Relaxed structures: Hg0.375Zn0.625S/Cd0.4375Mg0.5625S on GaAs(001)

Each layer is strained to the substrate's lattice, and an alloy is one quasirandom cell.

A superlattice of the two layers (Cd10Hg9Mg14S48Zn15), relaxed in r2SCAN:
96
Lattice="7.9917 0 0 0 7.9917 0 0 0 33.9604" pbc="T T T"
Zn 7.984 4.075 0.55
Zn 4.008 4.07 0.558
Zn 4.007 7.937 0.588
Hg 7.99 7.953 0.603
S 1.999 4.153 1.806
S 5.996 4.162 1.827
S 2.142 7.868 1.98
S 5.855 7.864 1.998
Hg 2.046 2.081 3.262
Hg 5.945 2.081 3.267
Zn 2.031 5.954 3.317
Zn 5.963 5.958 3.337
S 0.005 5.965 4.533
S 0.001 1.984 4.75
S 3.992 5.825 4.671
S 3.993 2.116 4.903
Zn 3.99 4.025 6.206
Hg 0.001 7.895 6.202
Hg 3.994 7.89 6.156
Hg 7.99 4.029 6.253
S 2.138 4.013 7.634
S 5.847 4.014 7.631
S 2.004 7.989 7.777
S 5.986 7.989 7.775
Zn 2.039 2.039 8.949
Zn 5.947 2.04 8.949
Zn 2.035 5.963 8.945
Zn 5.952 5.964 8.945
S 7.989 5.848 10.103
S 7.989 2.151 10.153
S 3.993 5.988 10.245
S 3.992 2.004 10.303
Zn 3.989 4.026 11.545
Zn 7.989 4.03 11.549
Zn 3.988 7.96 11.533
Hg 7.99 7.98 11.507
S 1.998 4.116 12.814
S 5.985 4.115 12.808
S 2.121 7.873 12.916
S 5.862 7.875 12.909
Hg 2.047 2.037 14.267
Hg 5.94 2.037 14.26
Zn 2.033 5.967 14.264
Zn 5.956 5.968 14.254
S 7.984 5.981 15.475
S 4.002 5.956 15.609
S 7.987 1.989 15.763
S 3.995 1.986 15.909
Mg 4.007 7.892 17.133
Mg 4.006 4.048 17.151
Cd 7.975 4.073 17.161
Cd 7.978 7.892 17.156
S 5.923 4.02 18.647
S 2.062 4.086 18.6
S 2.063 7.889 18.606
S 5.926 7.945 18.65
Cd 2.031 1.995 20.032
Mg 5.972 1.991 20.006
Mg 2.019 5.984 20.102
Mg 5.968 5.98 20.083
S 7.985 5.92 21.446
S 4.077 1.996 21.546
S 7.925 2.055 21.465
S 3.999 5.99 21.524
Mg 4.018 4.001 22.934
Mg 7.973 3.996 22.941
Mg 4.014 7.982 22.924
Cd 7.964 7.978 22.926
S 2.005 3.997 24.305
S 2.059 -0.001 24.355
S 5.99 4.066 24.372
S 5.922 7.926 24.425
Cd 2.029 2.013 25.876
Cd 5.962 2.015 25.86
Cd 2.034 5.98 25.893
Mg 5.971 5.983 25.879
S 7.931 5.998 27.31
S 7.987 2.005 27.365
S 4.073 6 27.414
S 3.999 2 27.467
Mg 4.016 4.012 28.824
Mg 4.019 7.985 28.849
Cd 7.962 4.016 28.89
Cd 7.969 7.982 28.886
S 2.08 4.06 30.279
S 2.068 7.954 30.312
S 5.922 0.026 30.388
S 5.9 3.984 30.361
Mg 2.038 5.993 31.74
Mg 5.956 5.99 31.737
Cd 2.052 2.025 31.794
Mg 5.953 2.019 31.807
S 0.001 5.887 33.047
S 7.943 2.133 33.209
S 3.998 6.014 33.187
S 4.056 1.999 33.358
